Relaxed surfaces of Zn8N3H8O2F11 (Pm)

Miller indices refer to the conventional cell with roughly a = 4.2 Å, b = 13.7 Å, c = 6.5 Å, beta = 90.2°. A slab's termination, or an adsorbate's site, needn't be the most stable one. Unless it was free, the lattice is the bulk crystal's, which may come from another functional.

A (001) slab (22 F, 16 H, 6 N, 4 O and 16 Zn atoms), relaxed in r2SCAN with the first 28 atoms held:
64
Lattice="4.1332 0 0 0 13.5855 0 0 0 26.2318" pbc="T T F"
F 3.1 5.108 10.823
F 3.1 8.478 10.823
Zn 1.05 1.591 10.985
Zn 1.05 11.995 10.985
Zn 1.034 5.211 11.229
Zn 1.034 8.375 11.229
F 1.034 3.339 11.813
F 1.034 10.246 11.813
O 1.056 0 12.073
N 1.038 6.793 12.335
H 0.287 0 12.699
H 0.236 6.793 12.962
H 1.846 6.793 12.955
H 2.38 0 13.269
H 3.896 3.469 13.319
H 3.896 10.117 13.319
H 2.292 3.457 13.359
H 2.292 10.129 13.359
O 3.152 0 13.879
N 3.109 3.431 13.963
N 3.109 10.155 13.963
F 3.115 6.793 14.475
Zn 3.147 1.69 14.832
Zn 3.147 11.895 14.832
Zn 3.12 4.953 15.139
Zn 3.12 8.633 15.139
F 1.059 1.598 15.318
F 1.059 11.988 15.318
H 3.805 3.54 6.964
H 3.805 10.045 6.964
H 2.199 3.509 7.114
H 2.199 10.076 7.114
H 2.034 0 7.414
N 3.06 3.461 7.648
N 3.06 10.125 7.648
O 2.959 0 7.685
F 3.102 6.793 8.13
Zn 3.142 1.725 8.55
Zn 3.142 11.861 8.55
Zn 3.104 5.01 8.839
Zn 3.104 8.576 8.839
F 1.021 1.653 8.993
F 1.021 11.933 8.993
F 1.03 5.007 9.244
F 1.03 8.578 9.244
F 3.096 1.644 10.566
F 3.096 11.942 10.566
F 1.051 5.044 15.541
F 1.051 8.542 15.541
F 3.122 1.656 16.858
F 3.122 11.93 16.858
F 3.118 5.168 17.11
F 3.118 8.417 17.11
Zn 1.098 1.636 17.301
Zn 1.098 11.949 17.301
Zn 1.053 5.167 17.54
Zn 1.053 8.418 17.54
F 1.055 3.351 18.133
F 1.055 10.235 18.133
O 0.989 0 18.3
N 1.048 6.793 18.62
H 0.135 0 18.745
H 0.237 6.793 19.228
H 1.851 6.793 19.24

A (10-1) slab (33 F, 24 H, 9 N, 6 O and 24 Zn atoms), relaxed in r2SCAN with the first 32 atoms held:
96
Lattice="7.5463 0 0 0 13.5855 0 0 0 23.6998" pbc="T T F"
H 4.956 6.793 10.42
F 2.471 5.108 10.539
F 2.471 8.478 10.539
H 4.764 0 10.609
F 2.27 1.631 10.676
F 2.27 11.955 10.676
N 4.874 6.793 11.435
O 4.665 0 11.595
Zn 0.815 4.953 11.63
Zn 0.815 8.633 11.63
F 4.436 3.339 11.72
F 4.436 10.246 11.72
Zn 0.573 1.69 11.821
H 5.836 6.793 11.769
Zn 0.573 11.895 11.821
H 6.419 3.457 11.918
H 6.419 10.129 11.918
H 6.393 0 12.041
Zn 3.949 5.211 12.041
F 0.258 6.793 11.991
Zn 3.949 8.375 12.041
Zn 3.754 1.591 12.19
Zn 3.754 11.995 12.19
O 7.327 0 12.35
N 7.374 3.431 12.268
N 7.374 10.155 12.268
F 2.297 5.056 13.126
F 2.297 8.53 13.126
F 2.105 1.598 13.261
H 7.269 3.469 13.28
H 7.269 10.117 13.28
F 2.105 11.988 13.261
H 2.45 6.793 6.888
F 0.167 5.119 7.146
F 0.167 8.467 7.146
H 2.102 0 7.18
F 7.53 1.623 7.374
F 7.53 11.962 7.374
N 2.547 6.793 7.9
O 2.324 0 8.12
H 4.176 3.459 8.072
H 3.544 6.793 8.1
H 4.176 10.127 8.072
Zn 6.197 4.951 8.235
Zn 6.197 8.634 8.235
F 2.193 3.339 8.285
F 5.484 6.793 8.343
F 2.193 10.247 8.285
H 4.104 0 8.435
Zn 5.93 1.707 8.429
Zn 5.93 11.879 8.429
Zn 1.66 5.19 8.532
Zn 1.66 8.396 8.532
N 5.052 3.445 8.591
N 5.052 10.141 8.591
O 5.054 0 8.685
Zn 1.437 1.634 8.76
Zn 1.437 11.951 8.76
H 4.739 3.507 9.561
H 4.739 10.079 9.561
F -0.001 5.071 9.725
F -0.001 8.514 9.725
F 7.31 1.613 9.91
F 7.31 11.972 9.91
F 4.802 5.091 13.926
F 4.802 8.494 13.926
H 7.202 0 14.024
F 4.608 1.704 14.028
F 4.608 11.882 14.028
H 7.508 6.793 14.068
O 7.032 0 15.009
Zn 3.153 4.976 15.135
N 7.246 6.793 15.057
Zn 3.153 8.609 15.135
F 6.856 3.364 15.309
F 6.856 10.221 15.309
Zn 6.05 1.599 15.398
Zn 2.996 1.7 15.415
Zn 6.174 5.222 15.39
F 2.558 6.793 15.426
Zn 6.174 8.363 15.39
Zn 2.996 11.885 15.415
Zn 6.05 11.986 15.398
H 1.31 0 15.45
H 0.6 6.793 15.535
H 1.255 3.437 15.649
H 1.255 10.149 15.649
O 2.237 0 15.745
N 2.249 3.436 15.862
N 2.249 10.15 15.862
F 4.68 5.056 16.503
F 4.68 8.529 16.503
F 4.637 1.626 16.621
F 4.637 11.96 16.621
H 2.326 3.518 16.873
H 2.326 10.067 16.873

A (101) slab (33 F, 24 H, 9 N, 6 O and 24 Zn atoms), relaxed in r2SCAN with the first 32 atoms held:
96
Lattice="7.5224 0 0 0 13.5855 0 0 0 23.7298" pbc="T T F"
H 3.897 3.457 10.431
H 3.897 10.129 10.431
H 3.774 0 10.456
F 6.211 1.598 10.47
F 6.211 11.988 10.47
F 6.411 5.056 10.592
F 6.411 8.53 10.592
O 3.863 0 11.436
N 3.956 3.431 11.447
N 3.956 10.155 11.447
Zn 0.328 1.591 11.556
Zn 0.328 11.995 11.556
Zn 0.542 5.211 11.675
F 4.381 6.793 11.731
Zn 0.542 8.375 11.675
H 2.987 3.469 11.753
H 2.987 10.117 11.753
H 2.181 0 11.853
Zn 4.664 1.69 11.953
F 1.03 3.339 11.995
H 2.43 6.793 11.954
F 1.03 10.246 11.995
Zn 4.664 11.895 11.953
Zn 4.935 4.953 12.098
Zn 4.935 8.633 12.098
O 1.237 0 12.155
N 1.466 6.793 12.283
F 6.39 1.631 13.054
F 6.39 11.955 13.054
F 6.595 5.108 13.183
F 6.595 8.478 13.183
H 1.543 6.793 13.299
H 6.449 3.462 6.883
H 6.449 10.124 6.883
H 6.454 0 6.991
F 0.962 1.59 7.088
F 0.962 11.995 7.088
F 1.171 5.047 7.191
F 1.171 8.538 7.191
O 6.192 0 7.922
N 6.275 3.438 7.884
N 6.275 10.148 7.884
H 5.268 3.485 8.009
H 5.268 10.1 8.009
H 4.443 0 8.189
Zn 2.486 1.615 8.183
H 4.664 6.793 8.165
Zn 2.486 11.97 8.183
F 3.337 3.348 8.275
Zn 2.685 5.222 8.283
F 6.598 6.793 8.277
Zn 2.685 8.363 8.283
F 3.337 10.237 8.275
O 3.488 0 8.44
Zn 6.948 1.725 8.51
Zn 6.948 11.861 8.51
Zn 7.193 4.982 8.603
N 3.754 6.793 8.626
Zn 7.193 8.603 8.603
H 3.996 6.793 9.621
F 1.164 1.672 9.666
F 1.164 11.913 9.666
F 1.356 5.071 9.765
F 1.356 8.515 9.765
F 3.893 1.652 13.838
F 3.893 11.934 13.838
H 1.4 0 13.944
F 4.088 5.076 13.975
F 4.088 8.509 13.975
H 1.189 3.521 14.158
H 1.189 10.064 14.158
O 1.576 0 14.912
Zn 5.482 1.603 15.141
N 1.548 3.453 15.111
N 1.548 10.133 15.111
Zn 5.482 11.983 15.141
Zn 5.715 5.191 15.218
Zn 5.715 8.394 15.218
H 7.32 0 15.32
Zn 2.421 1.71 15.258
F 2.006 6.793 15.302
Zn 2.421 11.875 15.258
F 6.22 3.348 15.448
F 6.22 10.238 15.448
Zn 2.708 4.944 15.456
Zn 2.708 8.641 15.456
O 6.38 0 15.583
H 0.084 6.793 15.593
H 0.698 3.463 15.671
H 0.698 10.122 15.671
N 6.616 6.793 15.823
F 3.945 1.657 16.395
F 3.945 11.929 16.395
F 4.201 5.146 16.562
F 4.201 8.439 16.562
H 6.549 6.793 16.837

A (100) slab (33 F, 24 H, 9 N, 6 O and 24 Zn atoms), relaxed in r2SCAN with the first 35 atoms held:
96
Lattice="6.2994 0 0 0 13.5855 0 0 0 25.8953" pbc="T T F"
H 3.054 6.793 10.659
H 3.459 3.457 11.103
H 3.459 10.129 11.103
H 3.37 0 11.192
F 0.683 1.631 11.925
N 4.067 3.431 11.919
Zn 5.243 4.953 11.926
F 0.927 5.108 11.92
F 4.578 6.793 11.923
F 0.927 8.478 11.92
Zn 5.243 8.633 11.926
N 4.067 10.155 11.919
F 0.683 11.955 11.925
O 3.983 0 11.961
Zn 4.936 1.69 11.953
Zn 4.936 11.895 11.953
H 3.425 3.469 12.708
H 3.425 10.117 12.708
H 2.807 0 13.234
H 3.07 6.793 13.182
O 2.184 0 14.005
Zn 1.095 1.591 14.003
F 5.428 1.598 13.997
F 1.923 3.339 13.984
F 5.663 5.056 13.989
Zn 1.34 5.211 13.986
N 2.446 6.793 13.986
Zn 1.34 8.375 13.986
F 5.663 8.53 13.989
F 1.923 10.246 13.984
Zn 1.095 11.995 14.003
F 5.428 11.988 13.997
H 3.068 6.793 14.792
H 3.474 3.457 15.236
H 3.474 10.129 15.236
H 3.932 3.479 6.469
H 3.932 10.106 6.469
H 3.504 0 6.97
N 4.218 3.445 7.442
N 4.218 10.14 7.442
F 4.718 6.793 7.544
O 4.224 0 7.607
F 0.917 5.052 7.817
F 0.917 8.534 7.817
F 0.674 1.631 7.886
Zn 5.056 1.74 7.913
Zn 5.326 4.979 7.889
Zn 5.326 8.607 7.889
Zn 5.056 11.846 7.913
F 0.674 11.955 7.886
H 3.34 3.514 7.96
H 3.34 10.072 7.96
H 3.049 6.793 9.029
H 2.74 0 9.091
F 2.003 3.335 9.799
Zn 1.358 5.189 9.827
N 2.441 6.793 9.845
Zn 1.358 8.396 9.827
F 2.003 10.25 9.799
O 2.177 0 9.882
Zn 1.098 1.622 9.892
F 5.369 1.638 9.879
F 5.622 5.063 9.86
F 5.622 8.522 9.86
F 5.369 11.948 9.879
Zn 1.098 11.963 9.892
H 3.424 0 15.418
F 0.75 1.712 15.996
F 0.97 5.119 16.035
F 0.97 8.467 16.035
F 0.75 11.874 15.996
N 4.064 3.438 16.066
Zn 5.229 4.974 16.127
F 4.499 6.793 16.097
Zn 5.229 8.611 16.127
N 4.064 10.148 16.066
O 4.048 0 16.172
Zn 4.954 1.709 16.194
Zn 4.954 11.876 16.194
H 3.426 3.487 16.858
H 3.426 10.099 16.858
H 2.915 0 17.694
H 3.185 6.793 17.887
Zn 1.159 1.617 17.968
Zn 1.297 5.204 18.02
Zn 1.297 8.382 18.02
Zn 1.159 11.969 17.968
F 5.579 1.65 18.121
F 5.707 5.116 18.096
F 5.707 8.47 18.096
F 5.579 11.936 18.121
O 2.105 0 18.245
F 1.875 3.374 18.298
F 1.875 10.212 18.298
N 2.328 6.793 18.442
H 2.651 6.793 19.404
